Relaxed structures: AuGeSb

In AuGeSb, every Au atom was replaced by Cu, Ag or In. Each began in the structure of AuGeSb, and the atoms and the lattice relaxed within its symmetry.

AuGeSb (P213), relaxed in HISS (our DFT code):
{"group": "P2_13", "cell": {"a": 6.39}, "sites": [["Au", "4a", 0.0117, 0.4883, 0.5117], ["Ge", "4a", 0.1175, 0.6175, 0.8825], ["Sb", "4a", 0.122, 0.878, 0.378]]}

CuGeSb (P213), relaxed in PBEsol (our DFT code):
{"group": "P2_13", "cell": {"a": 6.117}, "sites": [["Cu", "4a", 0.0141, 0.4859, 0.5141], ["Ge", "4a", 0.1234, 0.6234, 0.8766], ["Sb", "4a", 0.1354, 0.8646, 0.3646]]}

CuGeSb (P213), relaxed in BEEF-vdW (VASP):
{"group": "P2_13", "cell": {"a": 6.288}, "sites": [["Cu", "4a", 0.0154, 0.4846, 0.5154], ["Ge", "4a", 0.1166, 0.6166, 0.8834], ["Sb", "4a", 0.1401, 0.8599, 0.3599]]}

CuGeSb (P213), relaxed in HSE06 (our DFT code):
{"group": "P2_13", "cell": {"a": 6.179}, "sites": [["Cu", "4a", 0.0141, 0.4859, 0.5141], ["Ge", "4a", 0.1166, 0.6166, 0.8834], ["Sb", "4a", 0.1391, 0.8609, 0.3609]]}

CuGeSb (P213), relaxed in HISS (our DFT code):
{"group": "P2_13", "cell": {"a": 6.162}, "sites": [["Cu", "4a", 0.014, 0.486, 0.514], ["Ge", "4a", 0.114, 0.614, 0.886], ["Sb", "4a", 0.14, 0.86, 0.36]]}

AgGeSb (P213), unstable to distortion according to a learned potential, relaxed in r2SCAN (our DFT code):
{"group": "P2_13", "cell": {"a": 6.507}, "sites": [["Ag", "4a", 0.0176, 0.4824, 0.5176], ["Ge", "4a", 0.1044, 0.6044, 0.8956], ["Sb", "4a", 0.1364, 0.8636, 0.3636]]}

AgGeSb (P213), unstable to distortion according to a learned potential, relaxed in PBEsol (our DFT code):
{"group": "P2_13", "cell": {"a": 6.436}, "sites": [["Ag", "4a", 0.0189, 0.4811, 0.5189], ["Ge", "4a", 0.104, 0.604, 0.896], ["Sb", "4a", 0.1412, 0.8588, 0.3588]]}

AgGeSb (P213), unstable to distortion according to a learned potential, relaxed in HSE06 (our DFT code) (doubtful: this method may have relaxed the cell to another structure than the given one):
{"group": "P2_13", "cell": {"a": 6.565}, "sites": [["Ag", "4a", 0.029, 0.471, 0.529], ["Ge", "4a", 0.0671, 0.5671, 0.9329], ["Sb", "4a", 0.1779, 0.8221, 0.3221]]}

InGeSb (P213), unstable to distortion according to a learned potential, relaxed in PBEsol (our DFT code):
{"group": "P2_13", "cell": {"a": 6.812}, "sites": [["Ge", "4a", 0.0748, 0.5748, 0.9252], ["In", "4a", 0.0312, 0.4688, 0.5312], ["Sb", "4a", 0.1534, 0.8466, 0.3466]]}

InGeSb (P213), unstable to distortion according to a learned potential, relaxed in BEEF-vdW (VASP):
{"group": "P2_13", "cell": {"a": 7.035}, "sites": [["Ge", "4a", 0.0762, 0.5762, 0.9238], ["In", "4a", 0.0269, 0.4731, 0.5269], ["Sb", "4a", 0.1477, 0.8523, 0.3523]]}

InGeSb (P213), unstable to distortion according to a learned potential, relaxed in HSE06 (our DFT code):
{"group": "P2_13", "cell": {"a": 6.867}, "sites": [["Ge", "4a", 0.0908, 0.5908, 0.9092], ["In", "4a", 0.0205, 0.4795, 0.5205], ["Sb", "4a", 0.1328, 0.8672, 0.3672]]}

InGeSb (P213), unstable to distortion according to a learned potential, relaxed in HISS (our DFT code):
{"group": "P2_13", "cell": {"a": 6.846}, "sites": [["Ge", "4a", 0.0935, 0.5935, 0.9065], ["In", "4a", 0.0178, 0.4822, 0.5178], ["Sb", "4a", 0.1289, 0.8711, 0.3711]]}

InGeSb (P213), held on the lattice of AuGeSb, relaxed in r2SCAN (our DFT code):
{"group": "P2_13", "cell": {"a": 6.439}, "sites": [["Ge", "4a", 0.0968, 0.5968, 0.9032], ["In", "4a", 0.0245, 0.4754, 0.5245], ["Sb", "4a", 0.134, 0.866, 0.366]]}

InGeSb (P213), held on the lattice of AuGeSb, relaxed in PBEsol (our DFT code):
{"group": "P2_13", "cell": {"a": 6.394}, "sites": [["Ge", "4a", 0.0778, 0.5778, 0.9222], ["In", "4a", 0.0337, 0.4663, 0.5337], ["Sb", "4a", 0.1557, 0.8443, 0.3443]]}

InGeSb (P213), held on the lattice of AuGeSb, relaxed in BEEF-vdW (VASP):
{"group": "P2_13", "cell": {"a": 6.586}, "sites": [["Ge", "4a", 0.0786, 0.5786, 0.9214], ["In", "4a", 0.0319, 0.4681, 0.5319], ["Sb", "4a", 0.1526, 0.8474, 0.3474]]}

InGeSb (P213), held on the lattice of AuGeSb, relaxed in HSE06 (our DFT code):
{"group": "P2_13", "cell": {"a": 6.418}, "sites": [["Ge", "4a", 0.0883, 0.5883, 0.9117], ["In", "4a", 0.0278, 0.4722, 0.5278], ["Sb", "4a", 0.143, 0.857, 0.357]]}

InGeSb (P213), held on the lattice of AuGeSb, relaxed in HISS (our DFT code):
{"group": "P2_13", "cell": {"a": 6.39}, "sites": [["Ge", "4a", 0.0914, 0.5914, 0.9086], ["In", "4a", 0.0258, 0.4742, 0.5258], ["Sb", "4a", 0.139, 0.861, 0.361]]}
